Relaxed structures from a DFT study of the Σ19 (116)[1-10] symmetric tilt grain boundary in fcc Cu

They can include metastable forms and reference structures, such as a clean host or a free molecule. Learned potentials proposed many of the starting structures, and made any amorphous part.

One form of the boundary (Cu96), relaxed in r2SCAN:
96
Lattice="2.5284 0 0 0 15.5859 0 0 0 27.9488" pbc="T T T"
Cu 1.896 15.071 0.228
Cu 1.896 1.828 0.77
Cu 0.632 8.77 1.384
Cu 1.896 4.154 1.475
Cu 0.632 11.27 1.625
Cu 1.896 6.598 1.781
Cu 0.632 13.732 1.884
Cu 1.896 0.23 2.579
Cu 0.632 2.411 2.922
Cu 1.896 9.88 3.279
Cu 0.632 5.123 3.524
Cu 1.896 12.349 3.546
Cu 0.632 7.655 3.654
Cu 0.632 14.467 4.249
Cu 1.896 3.374 4.821
Cu 1.896 0.907 4.936
Cu 0.632 11.037 5.314
Cu 1.896 8.846 5.442
Cu 1.896 6.396 5.476
Cu 1.896 13.171 5.872
Cu 0.632 4.561 6.527
Cu 0.632 2.078 6.71
Cu 0.632 15.114 6.87
Cu 0.632 7.977 7.389
Cu 1.896 10.251 7.401
Cu 0.632 12.358 7.738
Cu 1.896 5.95 8.108
Cu 1.896 3.449 8.393
Cu 1.896 0.953 8.603
Cu 1.896 14.101 8.984
Cu 0.632 9.558 9.408
Cu 1.896 11.63 9.703
Cu 0.632 7.243 9.805
Cu 0.632 4.855 10.051
Cu 0.632 2.413 10.294
Cu 0.632 15.57 10.613
Cu 0.632 13.184 11.122
Cu 1.896 8.703 11.434
Cu 0.632 10.776 11.713
Cu 1.896 6.299 11.757
Cu 1.896 3.881 11.987
Cu 1.896 1.46 12.245
Cu 1.896 14.638 12.666
Cu 1.896 12.267 13.241
Cu 0.632 7.797 13.416
Cu 0.632 5.347 13.691
Cu 1.896 9.912 13.78
Cu 0.632 2.914 13.925
Cu 0.632 0.515 14.202
Cu 0.632 13.758 14.745
Cu 1.896 6.816 15.358
Cu 0.632 11.432 15.45
Cu 1.896 4.316 15.599
Cu 0.632 8.988 15.755
Cu 1.896 1.854 15.858
Cu 0.632 15.356 16.553
Cu 1.896 13.175 16.896
Cu 0.632 5.706 17.253
Cu 0.632 3.237 17.52
Cu 1.896 10.463 17.498
Cu 1.896 7.931 17.628
Cu 1.896 1.119 18.223
Cu 0.632 12.212 18.796
Cu 0.632 14.679 18.91
Cu 1.896 4.548 19.289
Cu 0.632 6.74 19.417
Cu 0.632 9.19 19.451
Cu 0.632 2.415 19.847
Cu 1.896 11.025 20.501
Cu 1.896 13.508 20.684
Cu 1.896 0.472 20.844
Cu 0.632 5.335 21.376
Cu 1.896 7.609 21.363
Cu 1.896 3.228 21.713
Cu 0.632 9.636 22.082
Cu 0.632 12.137 22.367
Cu 0.632 14.633 22.578
Cu 0.632 1.485 22.959
Cu 1.896 6.028 23.383
Cu 0.632 3.956 23.677
Cu 1.896 8.342 23.779
Cu 1.896 10.731 24.025
Cu 1.896 13.173 24.268
Cu 1.896 0.016 24.587
Cu 1.896 2.402 25.096
Cu 0.632 6.883 25.408
Cu 1.896 4.81 25.688
Cu 0.632 9.287 25.732
Cu 0.632 11.705 25.962
Cu 0.632 14.126 26.219
Cu 0.632 0.948 26.64
Cu 0.632 3.319 27.215
Cu 1.896 7.789 27.391
Cu 1.896 10.239 27.665
Cu 0.632 5.674 27.754
Cu 1.896 12.672 27.899

One form of the boundary (Cu94), relaxed in r2SCAN:
94
Lattice="2.5284 0 0 0 15.5859 0 0 0 27.6946" pbc="T T T"
Cu 1.896 15.01 0.224
Cu 0.632 5.903 0.404
Cu 1.896 1.747 0.829
Cu 0.632 8.358 0.963
Cu 0.632 11.016 1.323
Cu 1.896 4.129 1.664
Cu 0.632 13.564 1.762
Cu 1.896 6.686 2.58
Cu 1.896 0.005 2.672
Cu 1.896 9.457 2.786
Cu 0.632 2.204 2.873
Cu 1.896 12.049 3.23
Cu 0.632 4.698 3.733
Cu 0.632 13.981 4.237
Cu 0.632 8.087 4.387
Cu 0.632 10.554 4.669
Cu 1.896 2.761 4.862
Cu 1.896 0.295 5.144
Cu 1.896 6.188 5.294
Cu 1.896 12.491 5.798
Cu 0.632 4.257 6.301
Cu 0.632 1.664 6.746
Cu 1.896 9.997 6.658
Cu 0.632 7.798 6.859
Cu 0.632 14.479 6.951
Cu 1.896 5.771 7.77
Cu 0.632 11.922 7.868
Cu 1.896 3.223 8.208
Cu 1.896 0.565 8.568
Cu 0.632 9.54 8.702
Cu 1.896 13.696 9.127
Cu 0.632 7.217 9.307
Cu 0.632 4.775 9.728
Cu 1.896 11.247 9.991
Cu 0.632 2.25 10.106
Cu 0.632 15.357 10.595
Cu 1.896 8.816 10.749
Cu 1.896 6.369 11.29
Cu 0.632 12.918 11.275
Cu 1.896 3.896 11.689
Cu 1.896 1.424 12.089
Cu 0.632 10.46 12.103
Cu 1.896 14.563 12.63
Cu 0.632 8.022 12.784
Cu 0.632 5.542 13.272
Cu 1.896 12.132 13.388
Cu 0.632 3.018 13.651
Cu 0.632 0.576 14.071
Cu 1.896 9.683 14.252
Cu 0.632 13.839 14.676
Cu 1.896 7.227 14.81
Cu 1.896 4.57 15.171
Cu 0.632 11.457 15.511
Cu 1.896 2.022 15.609
Cu 0.632 8.9 16.427
Cu 0.632 15.581 16.519
Cu 0.632 6.129 16.633
Cu 1.896 13.382 16.72
Cu 0.632 3.536 17.077
Cu 1.896 10.888 17.58
Cu 1.896 1.605 18.084
Cu 1.896 7.498 18.235
Cu 1.896 5.032 18.516
Cu 0.632 12.825 18.709
Cu 0.632 15.291 18.991
Cu 0.632 9.398 19.142
Cu 0.632 3.095 19.646
Cu 1.896 11.329 20.148
Cu 0.632 5.589 20.506
Cu 1.896 13.922 20.593
Cu 1.896 7.788 20.706
Cu 1.896 1.107 20.798
Cu 0.632 9.815 21.617
Cu 1.896 3.664 21.715
Cu 0.632 12.363 22.055
Cu 0.632 15.02 22.416
Cu 1.896 6.046 22.549
Cu 0.632 1.89 22.974
Cu 1.896 8.369 23.154
Cu 1.896 10.811 23.575
Cu 0.632 4.339 23.838
Cu 1.896 13.335 23.953
Cu 1.896 0.229 24.442
Cu 0.632 6.77 24.596
Cu 1.896 2.667 25.122
Cu 0.632 9.217 25.137
Cu 0.632 11.689 25.537
Cu 0.632 14.162 25.936
Cu 1.896 5.126 25.951
Cu 0.632 1.023 26.477
Cu 1.896 7.564 26.631
Cu 1.896 10.043 27.12
Cu 0.632 3.454 27.235
Cu 1.896 12.568 27.498

One form of the boundary (Cu84), relaxed in r2SCAN:
84
Lattice="2.5284 0 0 0 15.5859 0 0 0 24.6937" pbc="T T T"
Cu 0 0.55 0.083
Cu 1.264 7.243 0.39
Cu 0 3.053 0.934
Cu 1.264 9.679 0.9
Cu 1.264 12.144 1.229
Cu 0 5.465 1.537
Cu 1.264 14.566 1.586
Cu 1.264 1.323 2.168
Cu 0 8.09 2.495
Cu 0 10.632 2.86
Cu 1.264 3.794 2.981
Cu 0 13.155 3.22
Cu 1.264 6.15 3.49
Cu 1.264 15.218 4.013
Cu 0 2.059 4.168
Cu 1.264 9.164 4.496
Cu 1.264 11.687 4.795
Cu 0 4.543 5.153
Cu 0 7.09 5.261
Cu 0 13.622 5.751
Cu 0 0.538 5.951
Cu 1.264 2.66 6.315
Cu 0 10.453 6.505
Cu 1.264 8.331 6.869
Cu 1.264 5.829 7.069
Cu 1.264 14.883 7.558
Cu 1.264 12.336 7.667
Cu 0 3.894 8.025
Cu 0 1.371 8.324
Cu 1.264 9.852 8.652
Cu 0 7.425 8.807
Cu 0 13.943 9.33
Cu 1.264 5.362 9.6
Cu 0 11.587 9.839
Cu 1.264 2.839 9.96
Cu 1.264 0.297 10.325
Cu 0 9.116 10.652
Cu 0 6.773 11.234
Cu 1.264 13.258 11.282
Cu 0 4.351 11.591
Cu 0 1.886 11.92
Cu 1.264 10.846 11.885
Cu 0 15.036 12.43
Cu 1.264 8.342 12.737
Cu 1.264 5.907 13.247
Cu 0 12.533 13.281
Cu 1.264 3.442 13.576
Cu 1.264 1.02 13.933
Cu 0 10.121 13.884
Cu 1.264 14.263 14.514
Cu 0 7.496 14.842
Cu 0 4.954 15.207
Cu 1.264 11.792 15.328
Cu 0 2.431 15.567
Cu 1.264 9.436 15.837
Cu 1.264 0.368 16.36
Cu 0 13.527 16.515
Cu 1.264 6.422 16.843
Cu 1.264 3.899 17.142
Cu 0 11.043 17.5
Cu 0 8.496 17.608
Cu 0 1.964 18.098
Cu 0 15.048 18.298
Cu 1.264 12.926 18.662
Cu 0 5.133 18.852
Cu 1.264 7.255 19.215
Cu 1.264 9.757 19.416
Cu 1.264 0.703 19.905
Cu 1.264 3.25 20.014
Cu 0 11.692 20.372
Cu 0 14.215 20.671
Cu 1.264 5.734 20.998
Cu 0 8.161 21.154
Cu 0 1.643 21.677
Cu 1.264 10.224 21.947
Cu 0 3.999 22.186
Cu 1.264 12.747 22.307
Cu 1.264 15.289 22.671
Cu 0 6.47 22.999
Cu 1.264 2.328 23.629
Cu 0 8.813 23.58
Cu 0 11.235 23.938
Cu 1.264 4.74 24.232
Cu 0 13.7 24.267

One form of the boundary (Cu90), relaxed in r2SCAN:
90
Lattice="2.5284 0 0 0 15.5859 0 0 0 26.5134" pbc="T T T"
Cu 1.896 13.209 0.615
Cu 1.896 0.414 0.82
Cu 1.896 6.614 0.801
Cu 0.632 8.811 0.953
Cu 1.896 3.025 1.315
Cu 0.632 11.24 1.823
Cu 0.632 4.957 2.33
Cu 0.632 14.611 2.396
Cu 0.632 1.486 2.72
Cu 1.896 9.279 2.969
Cu 1.896 6.818 3.293
Cu 1.896 12.75 3.358
Cu 1.896 3.447 3.866
Cu 0.632 10.818 4.374
Cu 1.896 1.018 4.736
Cu 0.632 8.207 4.869
Cu 0.632 14.407 4.888
Cu 0.632 5.416 5.074
Cu 1.896 12.376 5.811
Cu 0.632 2.928 5.954
Cu 1.896 9.798 6.276
Cu 1.896 7.079 6.679
Cu 0.632 0.565 6.772
Cu 1.896 4.653 7.268
Cu 0.632 13.833 7.347
Cu 0.632 11.373 7.745
Cu 1.896 2.266 8.093
Cu 0.632 8.771 8.138
Cu 0.632 6.281 8.733
Cu 1.896 15.438 8.816
Cu 1.896 12.96 9.305
Cu 0.632 3.896 9.473
Cu 1.896 10.419 9.641
Cu 1.896 7.94 10.129
Cu 0.632 1.512 10.212
Cu 0.632 14.608 10.808
Cu 1.896 5.527 10.853
Cu 0.632 12.006 11.201
Cu 0.632 9.546 11.599
Cu 1.896 3.14 11.678
Cu 0.632 7.228 12.173
Cu 1.896 0.714 12.267
Cu 1.896 13.581 12.669
Cu 0.632 4.865 12.991
Cu 1.896 11.002 13.135
Cu 0.632 2.377 13.872
Cu 0.632 8.972 14.057
Cu 0.632 15.172 14.077
Cu 1.896 6.775 14.21
Cu 0.632 12.561 14.572
Cu 1.896 4.346 15.08
Cu 1.896 10.629 15.587
Cu 1.896 0.975 15.653
Cu 1.896 14.1 15.976
Cu 0.632 6.307 16.226
Cu 0.632 8.768 16.549
Cu 0.632 2.836 16.615
Cu 0.632 12.139 17.122
Cu 1.896 4.768 17.631
Cu 0.632 14.568 17.993
Cu 1.896 1.179 18.145
Cu 1.896 7.379 18.125
Cu 1.896 10.17 18.33
Cu 0.632 3.21 19.068
Cu 1.896 12.658 19.211
Cu 0.632 5.788 19.533
Cu 0.632 8.507 19.936
Cu 1.896 15.021 20.029
Cu 0.632 10.933 20.524
Cu 1.896 1.753 20.603
Cu 1.896 4.213 21.001
Cu 0.632 13.32 21.349
Cu 1.896 6.815 21.395
Cu 1.896 9.305 21.99
Cu 0.632 0.148 22.073
Cu 0.632 2.626 22.562
Cu 1.896 11.689 22.729
Cu 0.632 5.167 22.897
Cu 0.632 7.645 23.386
Cu 1.896 14.074 23.469
Cu 1.896 0.978 24.064
Cu 0.632 10.059 24.11
Cu 1.896 3.58 24.458
Cu 1.896 6.04 24.856
Cu 0.632 12.446 24.934
Cu 1.896 8.358 25.43
Cu 0.632 14.872 25.523
Cu 0.632 2.005 25.926
Cu 1.896 10.721 26.248
Cu 0.632 4.583 26.391

The cleaved cell (Cu84), relaxed in r2SCAN:
84
Lattice="2.5284 0 0 0 15.5859 0 0 0 37.6937" pbc="T T F"
Cu 1.266 15.333 7.196
Cu 1.266 8.482 7.289
Cu 0.002 10.664 7.351
Cu 1.266 12.833 7.536
Cu 1.266 6.039 7.63
Cu 0.002 3.945 8.276
Cu 0.002 1.408 8.54
Cu 0.002 14.414 9.045
Cu 0.002 7.528 9.255
Cu 1.266 9.788 9.33
Cu 0.002 11.953 9.52
Cu 1.266 5.36 9.947
Cu 1.266 2.861 10.155
Cu 1.266 0.401 10.544
Cu 1.266 13.532 11.038
Cu 0.002 9.039 11.304
Cu 1.266 11.131 11.545
Cu 0.002 6.697 11.624
Cu 0.002 4.285 11.869
Cu 0.002 1.878 12.139
Cu 0.002 15.044 12.556
Cu 0.002 12.64 13.101
Cu 1.266 8.159 13.279
Cu 1.266 5.728 13.566
Cu 0.002 10.259 13.588
Cu 1.266 3.304 13.828
Cu 1.266 0.925 14.118
Cu 1.266 14.175 14.587
Cu 0.002 7.206 15.215
Cu 1.266 11.762 15.197
Cu 0.002 4.704 15.475
Cu 1.266 9.371 15.6
Cu 0.002 2.237 15.812
Cu 1.266 0.195 16.52
Cu 0.002 13.416 16.569
Cu 1.266 6.119 17.089
Cu 0.002 10.883 17.349
Cu 1.266 3.657 17.402
Cu 0.002 8.341 17.474
Cu 0.002 1.785 18.396
Cu 0.002 14.92 18.449
Cu 1.266 12.72 18.615
Cu 0.002 4.927 19.079
Cu 1.266 7.127 19.245
Cu 1.266 9.578 19.297
Cu 1.266 0.548 20.22
Cu 1.266 3.09 20.345
Cu 0.002 11.45 20.291
Cu 0.002 13.912 20.604
Cu 1.266 5.623 21.125
Cu 0.002 7.988 21.174
Cu 1.266 10.03 21.882
Cu 0.002 1.578 22.094
Cu 1.266 12.497 22.219
Cu 0.002 3.969 22.497
Cu 1.266 14.999 22.479
Cu 0.002 6.382 23.106
Cu 0.002 8.718 23.576
Cu 0.002 11.097 23.866
Cu 1.266 2.466 24.105
Cu 0.002 13.521 24.128
Cu 0.002 0.366 24.415
Cu 1.266 4.847 24.593
Cu 1.266 7.251 25.138
Cu 1.266 9.671 25.554
Cu 1.266 12.078 25.825
Cu 0.002 3.338 26.148
Cu 1.266 14.49 26.07
Cu 1.266 1.246 26.39
Cu 0.002 5.739 26.655
Cu 0.002 8.194 27.149
Cu 0.002 10.654 27.539
Cu 0.002 13.153 27.747
Cu 1.266 4.16 28.173
Cu 0.002 1.995 28.363
Cu 1.266 15.321 28.438
Cu 1.266 6.621 28.649
Cu 1.266 9.201 29.153
Cu 1.266 11.738 29.418
Cu 0.002 13.832 30.064
Cu 0.002 5.04 30.158
Cu 1.266 2.871 30.343
Cu 0.002 0.689 30.405
Cu 0.002 7.54 30.498

The cleaved cell (Cu84), relaxed in r2SCAN:
84
Lattice="2.5284 0 0 0 15.5859 0 0 0 37.6937" pbc="T T F"
Cu 0.017 14.363 7.199
Cu 0.017 7.569 7.424
Cu 1.281 9.753 7.385
Cu 0.017 11.905 7.601
Cu 1.281 5.434 7.984
Cu 1.281 2.922 8.264
Cu 1.281 0.434 8.535
Cu 1.281 13.519 9.094
Cu 0.017 9.073 9.39
Cu 1.281 11.148 9.632
Cu 0.017 6.715 9.712
Cu 0.017 4.316 9.886
Cu 0.017 1.88 10.151
Cu 0.017 15.06 10.59
Cu 0.017 12.67 11.166
Cu 1.281 8.178 11.348
Cu 1.281 5.736 11.629
Cu 0.017 10.282 11.665
Cu 1.281 3.319 11.857
Cu 1.281 0.946 12.155
Cu 1.281 14.205 12.649
Cu 0.017 7.22 13.279
Cu 1.281 11.785 13.27
Cu 0.017 4.711 13.531
Cu 1.281 9.387 13.671
Cu 0.017 2.254 13.854
Cu 1.281 0.223 14.572
Cu 0.017 13.446 14.628
Cu 1.281 6.128 15.146
Cu 0.017 10.901 15.425
Cu 1.281 3.666 15.454
Cu 0.017 8.351 15.538
Cu 0.017 1.811 16.463
Cu 0.017 14.949 16.504
Cu 1.281 12.752 16.674
Cu 0.017 4.933 17.132
Cu 1.281 7.13 17.303
Cu 1.281 9.583 17.358
Cu 1.281 0.566 18.28
Cu 0.017 11.465 18.334
Cu 1.281 3.105 18.403
Cu 0.017 13.933 18.661
Cu 1.281 5.63 19.182
Cu 0.017 7.997 19.228
Cu 1.281 10.048 19.933
Cu 0.017 1.592 20.156
Cu 1.281 12.514 20.27
Cu 1.281 15.019 20.542
Cu 0.017 3.977 20.561
Cu 0.017 6.387 21.163
Cu 0.017 8.726 21.62
Cu 0.017 11.117 21.916
Cu 1.281 2.474 22.173
Cu 0.017 13.542 22.186
Cu 0.017 0.379 22.488
Cu 1.281 4.85 22.659
Cu 1.281 7.253 23.188
Cu 1.281 9.688 23.58
Cu 1.281 12.109 23.879
Cu 1.281 14.505 24.142
Cu 0.017 3.338 24.22
Cu 1.281 1.252 24.472
Cu 0.017 5.739 24.713
Cu 0.017 8.209 25.164
Cu 0.017 10.679 25.527
Cu 0.017 13.184 25.838
Cu 1.281 4.17 26.239
Cu 0.017 1.976 26.462
Cu 1.281 15.318 26.55
Cu 1.281 6.676 26.687
Cu 1.281 9.194 27.137
Cu 1.281 11.685 27.452
Cu 0.017 5.121 28.207
Cu 0.017 13.787 28.228
Cu 1.281 2.935 28.403
Cu 0.017 0.702 28.576
Cu 0.017 7.621 28.641
Cu 0.017 10.234 29.13
Cu 1.281 12.311 29.818
Cu 1.281 14.794 30.121
Cu 1.281 6.061 30.163
Cu 0.017 3.873 30.368
Cu 1.281 1.688 30.494
Cu 1.281 8.583 30.475

The cleaved cell (Cu84), relaxed in r2SCAN under constraints:
84
Lattice="2.5284 0 0 0 15.5859 0 0 0 37.6937" pbc="T T F"
Cu 0 10.453 6.803
Cu 1.264 8.262 6.862
Cu 1.264 5.837 7.381
Cu 1.264 14.94 7.442
Cu 1.264 12.354 7.847
Cu 0 3.769 8.146
Cu 0 1.188 8.548
Cu 1.264 9.762 8.771
Cu 0 7.442 8.886
Cu 0 14.031 9.274
Cu 1.264 5.292 9.727
Cu 0 11.591 9.92
Cu 1.264 2.764 10.052
Cu 1.264 0.242 10.547
Cu 0 9.116 10.772
Cu 0 6.76 11.311
Cu 1.264 13.294 11.293
Cu 0 4.33 11.69
Cu 0 1.879 12.04
Cu 1.264 10.872 11.975
Cu 0 15.004 12.572
Cu 1.264 8.342 12.827
Cu 1.264 5.907 13.337
Cu 0 12.533 13.371
Cu 1.264 3.442 13.666
Cu 1.264 1.02 14.023
Cu 0 10.121 13.974
Cu 1.264 14.263 14.605
Cu 0 7.496 14.932
Cu 0 4.954 15.297
Cu 1.264 11.792 15.418
Cu 0 2.431 15.657
Cu 1.264 9.436 15.927
Cu 1.264 0.368 16.45
Cu 0 13.527 16.605
Cu 1.264 6.422 16.933
Cu 1.264 3.899 17.232
Cu 0 11.043 17.59
Cu 0 8.496 17.698
Cu 0 1.964 18.188
Cu 0 15.048 18.388
Cu 1.264 12.926 18.752
Cu 0 5.133 18.942
Cu 1.264 7.255 19.306
Cu 1.264 9.757 19.506
Cu 1.264 0.703 19.995
Cu 1.264 3.25 20.104
Cu 0 11.692 20.462
Cu 0 14.215 20.761
Cu 1.264 5.734 21.089
Cu 0 8.161 21.244
Cu 0 1.643 21.767
Cu 1.264 10.224 22.037
Cu 0 3.999 22.276
Cu 1.264 12.747 22.397
Cu 1.264 15.289 22.762
Cu 0 6.47 23.089
Cu 1.264 2.328 23.719
Cu 0 8.813 23.671
Cu 0 11.235 24.028
Cu 1.264 4.74 24.322
Cu 0 13.7 24.357
Cu 0 0.55 24.867
Cu 1.264 7.211 25.122
Cu 0 3.079 25.718
Cu 1.264 9.672 25.654
Cu 1.264 12.123 26.003
Cu 0 5.501 26.401
Cu 1.264 14.553 26.383
Cu 1.264 1.323 26.922
Cu 0 8.035 27.147
Cu 0 10.557 27.642
Cu 1.264 3.798 27.774
Cu 0 13.085 27.967
Cu 1.264 6.238 28.419
Cu 1.264 15.235 28.808
Cu 0 1.969 28.923
Cu 1.264 8.981 29.146
Cu 1.264 11.562 29.548
Cu 0 4.561 29.847
Cu 0 7.147 30.252
Cu 0 13.63 30.313
Cu 0 0.469 30.831
Cu 1.264 2.66 30.891

The cleaved cell (Cu84), relaxed in r2SCAN under constraints:
84
Lattice="2.5284 0 0 0 15.5859 0 0 0 37.6937" pbc="T T F"
Cu 0 6.669 6.852
Cu 0 0.276 6.988
Cu 0 4.198 7.245
Cu 0 13.285 7.469
Cu 1.264 2.141 8.028
Cu 1.264 8.368 8.122
Cu 0 10.609 8.078
Cu 1.264 5.801 8.739
Cu 1.264 14.945 8.819
Cu 1.264 12.342 9.351
Cu 0 3.706 9.615
Cu 0 1.164 10.036
Cu 1.264 9.784 10.096
Cu 0 7.468 10.251
Cu 0 14.073 10.749
Cu 1.264 5.337 11.125
Cu 0 11.575 11.369
Cu 1.264 2.784 11.545
Cu 1.264 0.251 12.011
Cu 0 9.125 12.146
Cu 0 6.782 12.735
Cu 1.264 13.274 12.74
Cu 0 4.357 13.115
Cu 1.264 10.85 13.41
Cu 0 1.886 13.491
Cu 0 14.994 14.006
Cu 1.264 8.342 14.256
Cu 1.264 5.907 14.766
Cu 0 12.533 14.801
Cu 1.264 3.442 15.095
Cu 0 10.121 15.404
Cu 1.264 1.02 15.452
Cu 1.264 14.263 16.034
Cu 0 7.496 16.361
Cu 0 4.954 16.726
Cu 1.264 11.792 16.847
Cu 0 2.431 17.086
Cu 1.264 9.436 17.356
Cu 1.264 0.368 17.879
Cu 0 13.527 18.034
Cu 1.264 6.422 18.362
Cu 1.264 3.899 18.661
Cu 0 11.043 19.019
Cu 0 8.496 19.127
Cu 0 1.964 19.617
Cu 0 15.048 19.817
Cu 1.264 12.926 20.181
Cu 0 5.133 20.371
Cu 1.264 7.255 20.735
Cu 1.264 9.757 20.935
Cu 1.264 0.703 21.425
Cu 1.264 3.25 21.533
Cu 0 11.692 21.891
Cu 0 14.215 22.19
Cu 1.264 5.734 22.518
Cu 0 8.161 22.673
Cu 0 1.643 23.196
Cu 1.264 10.224 23.466
Cu 0 3.999 23.705
Cu 1.264 12.747 23.826
Cu 1.264 15.289 24.191
Cu 0 6.47 24.518
Cu 1.264 2.328 25.149
Cu 0 8.813 25.1
Cu 0 11.235 25.457
Cu 1.264 4.74 25.752
Cu 0 13.7 25.786
Cu 0 0.55 26.296
Cu 1.264 7.173 26.542
Cu 1.264 9.663 27.053
Cu 0 3.098 27.162
Cu 1.264 12.137 27.448
Cu 1.264 14.538 27.805
Cu 0 5.463 27.904
Cu 1.264 1.34 28.333
Cu 0 8.013 28.525
Cu 0 10.56 28.992
Cu 1.264 3.777 29.304
Cu 0 13.141 29.504
Cu 1.264 6.347 29.848
Cu 1.264 15.246 30.157
Cu 0 1.84 30.343
Cu 1.264 8.934 30.421
Cu 1.264 11.464 30.842
